Relaxed structures from a DFT study of the bcc W(110) / 12.3 N atoms per nm² / bcc W(110) junction

They can include metastable forms and reference structures, such as a clean host or a free molecule. Learned potentials proposed many of the starting structures, and made any amorphous part.

The stack (N7W80), relaxed in r2SCAN under constraints:
87
Lattice="7.7624 0 0 2.5875 7.3185 0 0 0 34" pbc="T T F"
W 3.881 0 6.5
W 1.294 0.915 6.5
W 6.469 1.83 6.5
W 3.881 2.744 6.5
W 1.294 3.659 6.5
W 6.469 4.574 6.5
W 3.881 5.489 6.5
W 9.056 6.404 6.5
W 0 0 8.741
W 5.175 0.915 8.741
W 2.587 1.83 8.741
W 7.762 2.744 8.741
W 5.175 3.659 8.741
W 2.587 4.574 8.741
W 7.762 5.489 8.741
W 5.175 6.404 8.741
W 3.876 0.008 10.986
W 1.291 0.919 10.98
W 6.467 1.834 10.99
W 3.878 2.749 10.981
W 9.055 3.662 10.989
W 6.468 4.578 10.983
W 3.878 5.493 10.99
W 9.053 6.405 10.983
W 7.753 0.02 13.231
W 5.16 0.934 13.221
W 2.573 1.852 13.242
W 7.752 2.762 13.228
W 5.161 3.676 13.231
W 2.575 4.59 13.228
W 7.746 5.516 13.218
W 5.164 6.426 13.22
W 6.372 4.625 15.436
W 9.043 6.513 15.437
W 3.844 0.055 15.471
W 1.248 1.023 15.474
W 6.422 1.932 15.471
W 3.796 2.826 15.474
W 8.935 3.829 15.526
W 3.801 5.567 15.471
N 5.504 0.38 16.904
N 2.926 1.351 16.905
N 8.089 2.278 16.905
N 5.523 3.202 16.905
N 2.92 4.112 16.905
N 5.573 5.915 16.905
N 2.904 6.839 16.905
W 3.844 0.055 18.339
W 1.248 1.024 18.336
W 6.423 1.933 18.339
W 3.797 2.826 18.336
W 8.936 3.83 18.283
W 3.802 5.567 18.339
W 6.372 4.625 18.373
W 9.043 6.514 18.372
W 7.754 0.02 20.578
W 5.161 0.934 20.589
W 2.574 1.852 20.568
W 7.753 2.763 20.581
W 5.162 3.676 20.578
W 2.575 4.59 20.581
W 7.747 5.516 20.591
W 5.165 6.425 20.59
W 3.877 0.008 22.823
W 1.292 0.919 22.829
W 6.468 1.834 22.818
W 3.879 2.749 22.828
W 9.056 3.662 22.82
W 6.469 4.578 22.826
W 3.879 5.493 22.819
W 9.054 6.406 22.826
W 0.001 0 25.067
W 5.176 0.915 25.067
W 2.588 1.83 25.067
W 7.763 2.745 25.067
W 5.176 3.66 25.067
W 2.588 4.574 25.067
W 7.763 5.489 25.067
W 5.176 6.404 25.067
W 3.882 0 27.308
W 1.295 0.915 27.308
W 6.469 1.83 27.308
W 3.882 2.745 27.308
W 1.295 3.66 27.308
W 6.469 4.574 27.308
W 3.882 5.489 27.308
W 9.057 6.404 27.308

The stack (N7W79), relaxed in r2SCAN under constraints:
86
Lattice="7.7624 0 0 2.5875 7.3185 0 0 0 34" pbc="T T F"
W 3.881 0 6.5
W 1.294 0.915 6.5
W 6.469 1.83 6.5
W 3.881 2.744 6.5
W 1.294 3.659 6.5
W 6.469 4.574 6.5
W 3.881 5.489 6.5
W 9.056 6.404 6.5
W 0 0 8.741
W 5.175 0.915 8.741
W 2.587 1.83 8.741
W 7.762 2.744 8.741
W 5.175 3.659 8.741
W 2.587 4.574 8.741
W 7.762 5.489 8.741
W 5.175 6.404 8.741
W 1.31 0.912 10.996
W 6.47 1.831 10.995
W 3.889 2.736 10.999
W 1.289 3.642 10.975
W 6.464 4.562 10.998
W 3.898 5.487 10.974
W 9.045 6.409 10.96
W 6.468 7.315 10.992
W 2.536 4.642 13.097
W 5.2 0.848 13.229
W 7.78 2.713 13.234
W 7.752 5.437 13.233
W 5.203 6.371 13.24
W 2.611 7.3 13.197
W 2.673 1.823 13.331
W 5.155 3.598 13.323
N 3.399 3.444 14.536
W 1.258 0.774 15.433
W 6.466 1.744 15.408
W 1.455 3.535 15.424
W 4.041 5.286 15.375
W 9.101 6.278 15.421
W 6.641 4.381 15.612
W 6.589 7.197 15.579
N 2.318 5.009 16.739
N 7.369 0.413 16.793
N 4.842 1.389 16.791
N 2.135 2.207 16.834
N 4.775 6.827 16.8
N 4.908 4.204 16.875
W 8.22 2.026 18.049
W 8.291 4.774 18.037
W 3.165 1 18.127
W 5.65 2.818 18.133
W 5.721 0.103 18.175
W 3.098 3.736 18.161
W 5.736 5.56 18.184
W 3.103 6.507 18.219
W 1.847 2.799 20.348
W 1.85 0.063 20.373
W 7.033 0.981 20.39
W 4.443 1.88 20.396
W 7.036 3.721 20.368
W 4.446 4.619 20.39
W 9.619 5.538 20.384
W 7.041 6.457 20.41
W 5.747 0.035 22.626
W 3.156 0.96 22.632
W 8.333 1.87 22.623
W 5.751 2.785 22.623
W 3.157 3.697 22.625
W 8.334 4.605 22.622
W 5.746 5.53 22.627
W 3.158 6.441 22.621
W 1.868 0.035 24.869
W 7.042 0.95 24.869
W 4.455 1.865 24.869
W 1.868 2.78 24.869
W 7.042 3.695 24.869
W 4.455 4.609 24.869
W 9.63 5.524 24.869
W 7.042 6.439 24.869
W 5.749 0.035 27.11
W 3.161 0.95 27.11
W 8.336 1.865 27.11
W 5.749 2.78 27.11
W 3.161 3.695 27.11
W 8.336 4.609 27.11
W 5.749 5.524 27.11
W 3.161 6.439 27.11

The stack (N7W79), relaxed in r2SCAN under constraints:
86
Lattice="7.7624 0 0 2.5875 7.3185 0 0 0 34" pbc="T T F"
W 3.881 0 6.5
W 1.294 0.915 6.5
W 6.469 1.83 6.5
W 3.881 2.744 6.5
W 1.294 3.659 6.5
W 6.469 4.574 6.5
W 3.881 5.489 6.5
W 9.056 6.404 6.5
W 0 0 8.741
W 5.175 0.915 8.741
W 2.587 1.83 8.741
W 7.762 2.744 8.741
W 5.175 3.659 8.741
W 2.587 4.574 8.741
W 7.762 5.489 8.741
W 5.175 6.404 8.741
W 1.308 0.915 10.994
W 6.469 1.828 10.995
W 3.889 2.733 10.996
W 1.29 3.642 10.976
W 6.463 4.562 10.993
W 3.899 5.486 10.975
W 9.049 6.414 10.957
W 6.47 7.317 10.995
W 2.543 4.634 13.085
W 5.214 0.861 13.249
W 7.774 2.715 13.227
W 7.763 5.459 13.211
W 5.198 6.382 13.227
W 2.616 7.307 13.21
W 2.673 1.82 13.331
W 5.158 3.575 13.332
N 3.389 3.443 14.549
W 1.436 3.517 15.394
W 3.969 5.31 15.394
W 9.125 6.304 15.424
W 1.28 0.774 15.455
W 6.608 4.54 15.457
W 6.475 1.661 15.554
W 6.617 7.252 15.557
N 2.303 4.977 16.745
N 4.807 1.434 16.788
N 7.46 3.226 16.783
N 4.817 6.847 16.783
N 2.107 2.224 16.862
N 4.962 4.243 16.863
W 8.286 4.811 18.018
W 3.056 6.599 18.027
W 3.198 1.043 18.125
W 5.715 2.819 18.124
W 5.729 0.132 18.186
W 8.315 1.957 18.197
W 3.156 3.771 18.169
W 5.733 5.62 18.198
W 1.863 0.088 20.376
W 7.046 1.004 20.397
W 4.463 1.92 20.409
W 1.875 2.838 20.362
W 7.057 3.761 20.377
W 4.459 4.665 20.364
W 9.638 5.578 20.355
W 7.052 6.497 20.397
W 5.767 0.076 22.625
W 3.171 0.998 22.626
W 8.351 1.908 22.628
W 5.764 2.829 22.625
W 3.174 3.743 22.628
W 8.355 4.652 22.614
W 5.766 5.57 22.628
W 3.177 6.481 22.614
W 1.884 0.078 24.867
W 7.059 0.993 24.867
W 4.471 1.908 24.867
W 1.884 2.823 24.867
W 7.059 3.738 24.867
W 4.471 4.652 24.867
W 9.646 5.567 24.867
W 7.059 6.482 24.867
W 5.765 0.078 27.108
W 3.178 0.993 27.108
W 8.353 1.908 27.108
W 5.765 2.823 27.108
W 3.178 3.738 27.108
W 8.353 4.652 27.108
W 5.765 5.567 27.108
W 3.178 6.482 27.108

The stack (N7W80), relaxed in r2SCAN under constraints:
87
Lattice="7.7624 0 0 2.5875 7.3185 0 0 0 34" pbc="T T F"
W 3.881 0 6.5
W 1.294 0.915 6.5
W 6.469 1.83 6.5
W 3.881 2.744 6.5
W 1.294 3.659 6.5
W 6.469 4.574 6.5
W 3.881 5.489 6.5
W 9.056 6.404 6.5
W 0 0 8.741
W 5.175 0.915 8.741
W 2.587 1.83 8.741
W 7.762 2.744 8.741
W 5.175 3.659 8.741
W 2.587 4.574 8.741
W 7.762 5.489 8.741
W 5.175 6.404 8.741
W 1.3 0.909 10.981
W 6.474 1.822 10.982
W 3.886 2.743 10.983
W 1.299 3.655 10.987
W 6.468 4.569 10.983
W 3.884 5.484 10.988
W 9.06 6.396 10.982
W 6.471 7.313 10.987
W 5.186 0.892 13.219
W 2.604 1.806 13.227
W 7.78 2.725 13.218
W 5.188 3.64 13.234
W 2.615 4.556 13.241
W 7.779 5.465 13.227
W 5.183 6.373 13.24
W 2.607 7.291 13.242
W 1.342 0.81 15.442
W 1.387 3.574 15.429
W 9.136 6.32 15.442
W 6.514 7.201 15.429
W 6.504 1.777 15.463
W 3.937 2.65 15.458
W 6.538 4.49 15.459
W 3.993 5.327 15.639
N 4.823 1.345 16.837
N 7.476 3.222 16.838
N 7.429 0.473 16.856
N 2.272 2.317 16.858
N 2.206 5.042 16.874
N 7.409 5.948 16.854
N 4.859 6.919 16.875
W 5.69 2.938 18.073
W 3.179 6.488 18.248
W 5.754 0.137 18.27
W 3.17 1.064 18.283
W 8.31 1.946 18.269
W 3.145 3.776 18.253
W 8.297 4.692 18.283
W 5.747 5.615 18.253
W 1.909 0.054 20.493
W 7.076 0.973 20.47
W 4.5 1.892 20.472
W 1.904 2.8 20.485
W 7.068 3.709 20.471
W 4.495 4.625 20.478
W 9.666 5.539 20.493
W 7.08 6.459 20.485
W 5.796 0.038 22.731
W 3.212 0.952 22.725
W 8.386 1.869 22.73
W 5.799 2.781 22.724
W 3.215 3.696 22.729
W 8.384 4.61 22.725
W 5.797 5.522 22.729
W 3.209 6.443 22.729
W 1.92 0.033 24.971
W 7.095 0.947 24.971
W 4.508 1.862 24.971
W 1.92 2.777 24.971
W 7.095 3.692 24.971
W 4.508 4.607 24.971
W 9.683 5.521 24.971
W 7.095 6.436 24.971
W 5.801 0.033 27.212
W 3.214 0.947 27.212
W 8.389 1.862 27.212
W 5.801 2.777 27.212
W 3.214 3.692 27.212
W 8.389 4.607 27.212
W 5.801 5.521 27.212
W 3.214 6.436 27.212

The stack (N7W80), relaxed in r2SCAN under constraints:
87
Lattice="7.7624 0 0 2.5875 7.3185 0 0 0 34" pbc="T T F"
W 3.881 0 6.5
W 1.294 0.915 6.5
W 6.469 1.83 6.5
W 3.881 2.744 6.5
W 1.294 3.659 6.5
W 6.469 4.574 6.5
W 3.881 5.489 6.5
W 9.056 6.404 6.5
W 0 0 8.741
W 5.175 0.915 8.741
W 2.587 1.83 8.741
W 7.762 2.744 8.741
W 5.175 3.659 8.741
W 2.587 4.574 8.741
W 7.762 5.489 8.741
W 5.175 6.404 8.741
W 1.295 0.911 10.983
W 6.47 1.827 10.989
W 3.885 2.74 10.98
W 1.296 3.655 10.991
W 6.472 4.57 10.979
W 3.887 5.481 10.986
W 9.06 6.402 10.983
W 6.472 7.315 10.99
W 5.189 0.899 13.228
W 2.603 1.813 13.231
W 7.774 2.726 13.228
W 5.192 3.637 13.241
W 2.604 4.555 13.222
W 7.773 5.468 13.231
W 5.188 6.382 13.22
W 2.606 7.291 13.219
W 1.391 0.865 15.436
W 9.071 6.295 15.438
W 6.588 1.659 15.526
W 3.967 2.664 15.474
W 1.34 3.557 15.471
W 6.515 4.467 15.473
W 3.92 5.435 15.471
W 6.549 7.24 15.471
N 4.846 1.379 16.904
N 2.243 2.289 16.904
N 7.439 3.213 16.905
N 4.839 4.141 16.905
N 2.261 5.112 16.908
N 7.449 5.971 16.905
N 4.779 6.895 16.904
W 6.595 1.664 18.284
W 3.97 2.666 18.336
W 1.344 3.561 18.339
W 6.517 4.469 18.336
W 3.922 5.437 18.338
W 6.552 7.244 18.339
W 1.394 0.867 18.373
W 9.073 6.297 18.372
W 5.193 0.903 20.581
W 2.607 1.816 20.578
W 7.778 2.729 20.581
W 5.195 3.639 20.568
W 2.608 4.558 20.588
W 7.777 5.472 20.578
W 5.191 6.384 20.59
W 2.609 7.294 20.591
W 3.889 0 22.819
W 1.298 0.915 22.826
W 6.473 1.831 22.82
W 3.889 2.744 22.829
W 1.3 3.659 22.819
W 6.476 4.574 22.829
W 3.89 5.484 22.823
W 9.063 6.406 22.826
W 0.004 0.004 25.068
W 5.179 0.919 25.068
W 2.592 1.833 25.068
W 7.767 2.748 25.068
W 5.179 3.663 25.068
W 2.592 4.578 25.068
W 7.767 5.493 25.068
W 5.179 6.407 25.068
W 3.886 0.004 27.308
W 1.298 0.919 27.308
W 6.473 1.833 27.308
W 3.886 2.748 27.308
W 1.298 3.663 27.308
W 6.473 4.578 27.308
W 3.886 5.493 27.308
W 9.061 6.407 27.308

The stack (N7W79), relaxed in r2SCAN under constraints:
86
Lattice="7.7624 0 0 2.5875 7.3185 0 0 0 34" pbc="T T F"
W 3.881 0 6.5
W 1.294 0.915 6.5
W 6.469 1.83 6.5
W 3.881 2.744 6.5
W 1.294 3.659 6.5
W 6.469 4.574 6.5
W 3.881 5.489 6.5
W 9.056 6.404 6.5
W 0 0 8.741
W 5.175 0.915 8.741
W 2.587 1.83 8.741
W 7.762 2.744 8.741
W 5.175 3.659 8.741
W 2.587 4.574 8.741
W 7.762 5.489 8.741
W 5.175 6.404 8.741
W 3.881 0.011 11
W 1.287 0.914 10.981
W 6.455 1.835 11.008
W 3.884 2.743 10.993
W 1.3 3.65 10.965
W 6.462 4.575 10.969
W 3.893 5.495 11.002
W 9.059 6.417 10.96
W 7.834 5.433 13.091
W 2.525 1.873 13.224
W 7.717 2.737 13.246
W 5.166 3.677 13.248
W 2.559 4.573 13.215
W 10.338 7.315 13.201
W 5.104 0.925 13.346
W 5.191 6.463 13.272
N 7.07 6.74 14.549
N 5.074 3.733 15.295
W 1.117 0.909 15.378
W 6.597 5.003 15.41
W 9.027 6.551 15.431
W 3.806 5.398 15.503
W 3.525 2.541 15.552
W 8.929 3.772 15.611
W 6.338 2.167 15.75
N 2.884 1.203 16.845
N 8.15 2.215 16.838
N 2.949 6.789 16.753
N 5.684 0.483 16.876
N 5.465 5.81 16.868
W 7.376 6.164 17.998
W 2.189 5.269 18.067
W 7.256 0.749 18.219
W 4.593 1.654 18.152
W 2.06 2.596 18.188
W 7.293 3.516 18.216
W 4.769 4.345 18.154
W 4.709 7.14 18.177
W 3.374 0.742 20.393
W 0.788 1.686 20.434
W 5.962 2.585 20.408
W 3.379 3.504 20.408
W 8.559 4.433 20.398
W 5.964 5.336 20.378
W 3.372 6.236 20.387
W 8.55 7.157 20.384
W 7.248 0.767 22.645
W 4.664 1.683 22.643
W 2.078 2.6 22.642
W 7.247 3.522 22.636
W 4.662 4.428 22.635
W 2.073 5.346 22.636
W 7.248 6.256 22.637
W 4.662 7.169 22.637
W 3.367 0.773 24.883
W 0.779 1.688 24.883
W 5.954 2.602 24.883
W 3.367 3.517 24.883
W 8.542 4.432 24.883
W 5.954 5.347 24.883
W 3.367 6.262 24.883
W 8.542 7.176 24.883
W 7.248 0.773 27.124
W 4.661 1.688 27.124
W 2.073 2.602 27.124
W 7.248 3.517 27.124
W 4.661 4.432 27.124
W 2.073 5.347 27.124
W 7.248 6.262 27.124
W 4.661 7.176 27.124

The stack (N7W80), relaxed in r2SCAN under constraints:
87
Lattice="7.7624 0 0 2.5875 7.3185 0 0 0 34" pbc="T T F"
W 3.881 0 6.5
W 1.294 0.915 6.5
W 6.469 1.83 6.5
W 3.881 2.744 6.5
W 1.294 3.659 6.5
W 6.469 4.574 6.5
W 3.881 5.489 6.5
W 9.056 6.404 6.5
W 0 0 8.741
W 5.175 0.915 8.741
W 2.587 1.83 8.741
W 7.762 2.744 8.741
W 5.175 3.659 8.741
W 2.587 4.574 8.741
W 7.762 5.489 8.741
W 5.175 6.404 8.741
W 1.291 0.909 10.989
W 6.473 1.823 10.988
W 3.883 2.737 10.984
W 1.293 3.655 10.982
W 6.47 4.569 10.989
W 3.88 5.482 10.983
W 9.056 6.401 10.987
W 6.473 7.317 10.982
W 2.607 1.82 13.215
W 7.771 2.721 13.235
W 5.2 3.634 13.229
W 2.594 4.567 13.221
W 7.78 5.473 13.222
W 5.191 6.397 13.218
W 2.596 7.302 13.247
W 5.205 0.897 13.253
W 1.321 0.853 15.447
W 3.91 2.718 15.438
W 1.314 3.589 15.437
W 6.506 4.493 15.423
W 3.925 5.452 15.424
W 6.527 7.252 15.417
W 6.555 1.678 15.597
W 9.091 6.24 15.565
N 2.28 2.379 16.836
N 4.892 6.958 16.819
N 4.841 1.462 16.855
N 7.407 3.269 16.857
N 4.831 4.229 16.894
N 7.337 5.981 16.863
W 2.932 6.838 17.729
W 3.014 3.907 18.116
W 8.285 4.745 18.232
W 5.67 0.14 18.252
W 3.165 1.158 18.263
W 8.325 2.034 18.259
W 5.723 2.899 18.266
W 5.764 5.742 18.306
N 3.793 5.722 19.153
W 1.909 0.064 20.423
W 9.733 5.589 20.396
W 7.097 1.009 20.471
W 4.51 1.887 20.503
W 1.948 2.825 20.472
W 7.136 3.734 20.501
W 7.123 6.463 20.515
W 4.608 4.525 20.565
W 5.843 0.04 22.726
W 3.24 0.955 22.724
W 0.664 1.869 22.717
W 3.242 3.699 22.734
W 8.436 4.622 22.718
W 5.839 5.533 22.738
W 3.25 6.44 22.718
W 5.851 2.77 22.759
W 1.964 0.037 24.973
W 7.139 0.951 24.973
W 4.551 1.866 24.973
W 1.964 2.781 24.973
W 7.139 3.696 24.973
W 4.551 4.611 24.973
W 1.964 5.525 24.973
W 7.139 6.44 24.973
W 5.845 0.037 27.214
W 3.257 0.951 27.214
W 0.67 1.866 27.214
W 5.845 2.781 27.214
W 3.257 3.696 27.214
W 8.432 4.611 27.214
W 5.845 5.525 27.214
W 3.257 6.44 27.214

The stack (N7W79), relaxed in r2SCAN under constraints:
86
Lattice="7.7624 0 0 2.5875 7.3185 0 0 0 34" pbc="T T F"
W 3.881 0 6.5
W 1.294 0.915 6.5
W 6.469 1.83 6.5
W 3.881 2.744 6.5
W 1.294 3.659 6.5
W 6.469 4.574 6.5
W 3.881 5.489 6.5
W 9.056 6.404 6.5
W 0 0 8.741
W 5.175 0.915 8.741
W 2.587 1.83 8.741
W 7.762 2.744 8.741
W 5.175 3.659 8.741
W 2.587 4.574 8.741
W 7.762 5.489 8.741
W 5.175 6.404 8.741
W 3.875 0.002 10.959
W 1.289 0.915 11.009
W 6.489 1.818 10.973
W 3.866 2.737 10.984
W 1.303 3.651 10.99
W 6.485 4.574 10.974
W 3.864 5.502 10.974
W 9.065 6.403 11.014
W 5.097 3.726 13.079
W 5.216 0.957 13.198
W 7.738 5.586 13.199
W 5.219 6.372 13.218
W 2.59 1.715 13.272
W 7.783 2.764 13.281
W 2.551 4.489 13.291
W 2.65 7.262 13.325
N 5.947 2.613 14.429
N 8.563 4.317 14.547
W 4.218 5.109 15.45
W 6.9 1.289 15.486
W 4.017 2.414 15.506
W 6.83 7.038 15.459
W 9.529 5.789 15.739
W 1.694 0.281 15.804
W 1.475 2.93 15.816
N 5.083 1.174 16.823
N 4.914 3.865 16.848
N 7.5 2.883 16.929
N 7.623 5.766 16.854
N 7.528 0.108 17.003
W 5.785 5.5 17.986
W 3.285 0.952 18.108
W 3.218 3.653 18.094
W 5.862 2.679 18.201
W 8.377 4.391 18.186
W 0.691 1.65 18.287
W 3.293 6.27 18.321
W 8.393 7.159 18.28
W 4.56 1.705 20.418
W 1.988 2.613 20.447
W 7.145 3.525 20.436
W 4.585 4.436 20.418
W 7.141 6.263 20.425
W 4.597 7.184 20.448
W 7.148 0.771 20.484
W 1.976 5.338 20.452
W 3.285 0.764 22.683
W 0.697 1.68 22.685
W 5.865 2.596 22.684
W 3.283 3.508 22.678
W 8.454 4.425 22.69
W 5.866 5.336 22.679
W 3.288 6.248 22.683
W 8.451 7.166 22.688
W 7.165 0.761 24.928
W 4.578 1.676 24.928
W 1.99 2.591 24.928
W 7.165 3.505 24.928
W 4.578 4.42 24.928
W 1.99 5.335 24.928
W 7.165 6.25 24.928
W 4.578 7.165 24.928
W 3.284 0.761 27.169
W 0.696 1.676 27.169
W 5.871 2.591 27.169
W 3.284 3.505 27.169
W 8.459 4.42 27.169
W 5.871 5.335 27.169
W 3.284 6.25 27.169
W 8.459 7.165 27.169

The stack (N7W79), relaxed in r2SCAN under constraints:
86
Lattice="7.7624 0 0 2.5875 7.3185 0 0 0 34" pbc="T T F"
W 3.881 0 6.5
W 1.294 0.915 6.5
W 6.469 1.83 6.5
W 3.881 2.744 6.5
W 1.294 3.659 6.5
W 6.469 4.574 6.5
W 3.881 5.489 6.5
W 9.056 6.404 6.5
W 0 0 8.741
W 5.175 0.915 8.741
W 2.587 1.83 8.741
W 7.762 2.744 8.741
W 5.175 3.659 8.741
W 2.587 4.574 8.741
W 7.762 5.489 8.741
W 5.175 6.404 8.741
W 1.301 0.909 10.982
W 6.475 1.82 10.978
W 3.884 2.744 10.984
W 1.298 3.654 10.985
W 6.468 4.57 10.982
W 3.88 5.486 10.991
W 9.06 6.397 10.981
W 6.469 7.315 10.989
W 5.186 0.889 13.224
W 2.597 1.809 13.239
W 7.78 2.725 13.213
W 5.192 3.636 13.216
W 2.614 4.555 13.249
W 7.777 5.458 13.216
W 5.182 6.378 13.241
W 2.606 7.296 13.25
W 3.96 2.662 15.445
W 9.113 6.303 15.425
W 6.494 7.21 15.432
W 1.334 0.824 15.484
W 6.56 1.792 15.492
W 1.323 3.516 15.492
W 6.532 4.502 15.45
W 3.971 5.323 15.607
N 7.363 0.376 16.777
N 4.886 1.381 16.809
N 2.402 2.362 16.797
N 7.455 3.228 16.835
N 2.212 5.016 16.83
N 7.403 5.942 16.825
N 4.841 6.961 16.922
W 5.826 2.924 18.094
W 5.729 0.102 18.225
W 3.215 3.809 18.213
W 8.352 4.658 18.25
W 5.766 5.617 18.234
W 3.194 6.542 18.217
W 3.146 1.091 18.254
W 1.907 0.093 20.425
W 7.083 1.001 20.392
W 4.515 1.914 20.422
W 1.918 2.819 20.414
W 7.099 3.716 20.43
W 4.509 4.652 20.446
W 9.674 5.561 20.435
W 7.084 6.473 20.447
W 5.816 0.072 22.657
W 3.224 0.982 22.667
W 8.396 1.896 22.664
W 5.809 2.81 22.675
W 3.216 3.721 22.662
W 8.397 4.641 22.674
W 5.809 5.552 22.677
W 3.221 6.471 22.674
W 1.928 0.063 24.913
W 7.103 0.978 24.913
W 4.516 1.893 24.913
W 1.928 2.808 24.913
W 7.103 3.722 24.913
W 4.516 4.637 24.913
W 9.691 5.552 24.913
W 7.103 6.467 24.913
W 5.81 0.063 27.154
W 3.222 0.978 27.154
W 8.397 1.893 27.154
W 5.81 2.808 27.154
W 3.222 3.722 27.154
W 8.397 4.637 27.154
W 5.809 5.552 27.154
W 3.222 6.467 27.154

The stack (N7W79), relaxed in r2SCAN under constraints:
86
Lattice="7.7624 0 0 2.5875 7.3185 0 0 0 34" pbc="T T F"
W 3.881 0 6.5
W 1.294 0.915 6.5
W 6.469 1.83 6.5
W 3.881 2.744 6.5
W 1.294 3.659 6.5
W 6.469 4.574 6.5
W 3.881 5.489 6.5
W 9.056 6.404 6.5
W 0 0 8.741
W 5.175 0.915 8.741
W 2.587 1.83 8.741
W 7.762 2.744 8.741
W 5.175 3.659 8.741
W 2.587 4.574 8.741
W 7.762 5.489 8.741
W 5.175 6.404 8.741
W 3.88 0.002 10.977
W 1.289 0.914 10.986
W 6.471 1.834 10.992
W 3.877 2.748 10.982
W 9.052 3.662 10.99
W 6.465 4.576 10.981
W 3.87 5.486 10.997
W 9.055 6.406 10.978
W 7.742 0.007 13.232
W 5.163 0.925 13.208
W 2.565 1.861 13.229
W 7.753 2.757 13.24
W 5.171 3.679 13.22
W 7.77 5.492 13.223
W 5.173 6.425 13.208
W 2.57 4.601 13.262
W 3.836 0.064 15.418
W 1.209 1.02 15.403
W 6.39 1.867 15.442
W 3.814 2.796 15.434
W 6.473 4.628 15.402
W 3.873 5.577 15.428
W 8.948 6.434 15.565
N 2.877 1.381 16.732
N 5.588 3.213 16.824
N 8.112 4.992 16.819
N 5.568 5.945 16.826
N 2.95 6.801 16.845
N 8.025 2.149 16.86
N 3.066 4.127 16.875
W 4.703 1.652 18.043
W 7.22 0.779 18.211
W 2.066 2.64 18.17
W 7.294 3.552 18.162
W 4.658 4.449 18.228
W 2.002 5.355 18.162
W 7.217 6.285 18.202
W 4.673 7.221 18.22
W 3.312 0.866 20.411
W 0.72 1.781 20.414
W 5.887 2.68 20.406
W 3.308 3.603 20.403
W 8.479 4.519 20.441
W 5.903 5.434 20.438
W 3.31 6.351 20.43
W 8.482 7.263 20.438
W 7.172 0.878 22.669
W 4.587 1.797 22.663
W 2 2.702 22.671
W 7.175 3.621 22.667
W 4.588 4.536 22.673
W 2.004 5.447 22.675
W 7.176 6.37 22.672
W 4.589 7.285 22.665
W 3.292 0.881 24.913
W 0.704 1.796 24.913
W 5.879 2.711 24.913
W 3.292 3.626 24.913
W 8.466 4.54 24.913
W 5.879 5.455 24.913
W 3.292 6.37 24.913
W 8.466 7.285 24.913
W 7.173 0.881 27.153
W 4.585 1.796 27.153
W 1.998 2.711 27.153
W 7.173 3.626 27.153
W 4.585 4.54 27.153
W 1.998 5.455 27.153
W 7.173 6.37 27.153
W 4.585 7.285 27.153

The stack (N7W78), relaxed in r2SCAN under constraints:
85
Lattice="7.7624 0 0 2.5875 7.3185 0 0 0 34" pbc="T T F"
W 3.881 0 6.5
W 1.294 0.915 6.5
W 6.469 1.83 6.5
W 3.881 2.744 6.5
W 1.294 3.659 6.5
W 6.469 4.574 6.5
W 3.881 5.489 6.5
W 9.056 6.404 6.5
W 0 0 8.741
W 5.175 0.915 8.741
W 2.587 1.83 8.741
W 7.762 2.744 8.741
W 5.175 3.659 8.741
W 2.587 4.574 8.741
W 7.762 5.489 8.741
W 5.175 6.404 8.741
W 3.887 0.006 10.951
W 1.291 0.909 11.004
W 6.478 1.812 10.992
W 3.878 2.736 11
W 1.297 3.646 10.988
W 6.479 4.569 10.968
W 3.863 5.494 10.969
W 9.07 6.401 11.016
W 5.12 3.73 13.109
W 7.728 5.554 13.138
W 2.638 1.768 13.218
W 5.228 6.412 13.179
W 5.246 0.926 13.263
W 7.797 2.676 13.291
W 2.541 4.503 13.282
W 2.663 7.246 13.344
N 6.018 2.518 14.453
N 8.511 4.237 14.478
W 4.073 2.724 15.384
W 6.442 7.22 15.431
W 4.153 5.595 15.457
N 2.899 7.094 15.52
W 9.011 5.891 15.583
W 6.955 1.348 15.806
W 1.487 2.973 15.811
N 4.91 1.392 16.731
N 4.838 4.162 16.724
N 7.407 3.134 16.844
N 7.363 5.967 16.778
W 5.637 5.789 17.91
W 3.144 1.217 17.995
W 3.125 3.952 17.975
W 3.083 6.639 17.981
W 5.698 0.063 18.109
W 5.738 2.91 18.074
W 8.265 4.632 18.056
W 8.353 1.921 18.21
W 1.839 0.139 20.281
W 6.997 1.049 20.331
W 4.41 1.979 20.277
W 1.853 2.905 20.322
W 6.996 3.809 20.308
W 4.418 4.731 20.257
W 9.604 5.632 20.28
W 6.994 6.541 20.291
W 5.713 0.136 22.537
W 3.129 1.052 22.532
W 8.306 1.967 22.54
W 5.714 2.887 22.541
W 3.136 3.799 22.531
W 8.306 4.715 22.54
W 5.713 5.627 22.533
W 3.135 6.538 22.526
W 1.836 0.137 24.78
W 7.011 1.051 24.78
W 4.423 1.966 24.78
W 1.836 2.881 24.78
W 7.011 3.796 24.78
W 4.423 4.711 24.78
W 9.598 5.625 24.78
W 7.011 6.54 24.78
W 5.717 0.137 27.021
W 3.129 1.051 27.021
W 8.304 1.966 27.021
W 5.717 2.881 27.021
W 3.129 3.796 27.021
W 8.304 4.711 27.021
W 5.717 5.625 27.021
W 3.129 6.54 27.021
